Relaxed point defects in CuGa5O8 (F-43m)

Each is one defect in a periodic cell, named by the atoms that it adds and removes. Nearby atoms may have rearranged, and its site needn't be the most stable one. Unless it was free, the lattice is the bulk crystal's, which may come from another functional.

One interstitial Ne atom (Cu8Ga40NeO64, net moment 0.5 μB), relaxed in r2SCAN with the lattice free:
113
Lattice="-8.3355 0 8.3355 0.0135 -8.3488 8.349 16.6848 16.7114 -16.6572" pbc="T T T"
Ga 14.621 14.644 -14.572
O 13.512 13.527 -13.482
O 13.505 11.577 -11.519
Ga 13.592 13.622 -11.408
Ga 14.629 10.489 -10.385
O 11.349 11.383 -9.509
Ne 11.379 13.843 -9.479
Ga 11.462 9.45 -9.396
O 13.512 9.361 -9.278
Cu 12.611 12.319 -8.247
O 9.339 11.577 -7.353
Ga 11.465 7.318 -7.266
O 13.517 7.412 -7.341
O 11.58 9.361 -7.346
O 7.376 13.527 -7.346
Ga 9.45 13.622 -7.266
Ga 13.639 9.442 -7.219
O 7.232 9.544 -7.157
Ga 7.292 11.481 -7.246
Ga 6.28 6.3 -6.242
Ga 10.473 10.489 -6.229
O 11.375 7.221 -5.329
Ga 9.421 7.354 -5.288
O 5.365 9.544 -5.291
O 7.224 11.415 -5.299
Ga 7.303 9.471 -5.219
Ga 5.276 11.481 -5.231
O 5.169 5.171 -5.129
O 7.38 7.417 -5.142
O 9.353 9.368 -5.128
Cu 8.418 4.249 -4.104
O 11.509 5.073 -3.362
O 9.256 7.386 -3.266
O 5.17 3.228 -3.183
O 7.394 9.368 -3.17
Ga 5.223 5.286 -3.098
Ga 7.235 7.354 -3.101
Ga 9.467 9.427 -3.055
O 7.18 5.366 -3.02
O 5.313 7.234 -3.01
O 3.04 9.496 -3.018
Ga 9.764 5.64 -2.758
Ga 6.284 2.104 -2.065
Ga 2.098 6.286 -2.089
O 3.034 3.045 -1.153
O 1.164 1.171 -1.148
Ga 1.086 3.108 -1.075
O 5.308 5.36 -1.148
O 7.194 7.221 -1.147
Ga 5.257 7.318 -1.058
O 1.169 9.496 -1.147
Ga 3.144 1.104 -1.043
Ga 9.397 3.068 -1.032
O 7.365 3.197 -0.952
O 9.161 5.073 -1.014
Ga 7.221 5.258 -1.021
O 3.219 7.405 -0.968
O 5.238 1.06 -0.937
Cu 4.21 4.147 0.023
O 5.23 -0.935 1.043
O 1.004 3.228 0.983
O -0.942 5.171 0.982
Ga 1.089 5.286 1.036
Ga 3.14 -1.037 1.051
O 3.25 1.06 1.051
Ga 5.283 1.097 1.096
Ga -1 3.13 1.106
O 3.039 5.36 1.121
O 1.177 7.234 1.126
O -1.107 1.178 1.175
O 5.371 3.057 1.184
Ga 2.122 2.104 2.096
O 1.164 -3.01 3.013
O 3.03 -1.139 3.005
O -2.973 1.178 3.041
Ga 3.166 5.258 3.034
O 1.167 5.366 2.993
Ga 1.088 -1.068 3.076
Ga -1.026 1.098 3.123
Ga -3.043 3.13 3.148
O -1.072 3.069 3.077
O -0.952 -0.958 3.196
O 1 0.983 3.205
O 3.235 3.197 3.178
Cu 4.195 0.005 4.113
Cu 0.04 -4.182 4.189
O 3.218 -3.177 5.149
O 0.997 -0.967 5.145
O -0.943 0.983 5.148
Ga -1.072 -1.068 5.236
Ga -5.224 3.108 5.234
Ga 3.155 3.068 5.21
O 1.181 -5.324 5.33
O -1.136 -3.01 5.312
O -3.02 -1.156 5.317
Ga 1.105 1.041 5.253
O -5.296 1.171 5.313
O 1.17 3.004 5.318
O -2.976 -3.033 7.202
O -1.143 -1.139 7.178
Ga -1.061 -3.087 7.268
Ga -3.098 -1.037 7.288
O -0.932 -5.129 7.388
O 1.001 -3.177 7.367
O -4.95 -0.719 7.534
Cu 0.021 -8.334 8.34
Cu -0.035 0.005 8.343
O -5.282 -3.033 9.508
O -7.167 -1.156 9.464
O -2.916 -5.323 9.568
Ga -5.216 -3.087 11.423
O -5.096 -5.129 11.552
Cu -4.144 -8.334 12.505
